Relaxed crystal structures

ThI2Br2 (I-4), relaxed in r2SCAN+rVV10:
{"group": "I-4", "cell": {"a": 7.062, "c": 14.296}, "sites": [["Th", "2b", 0, 0, 0.5], ["Th", "2d", 0, 0.5, 0.75], ["I", "8g", 0.2537, 0.1677, 0.0788], ["Br", "8g", 0.8305, 0.7964, 0.329]]}
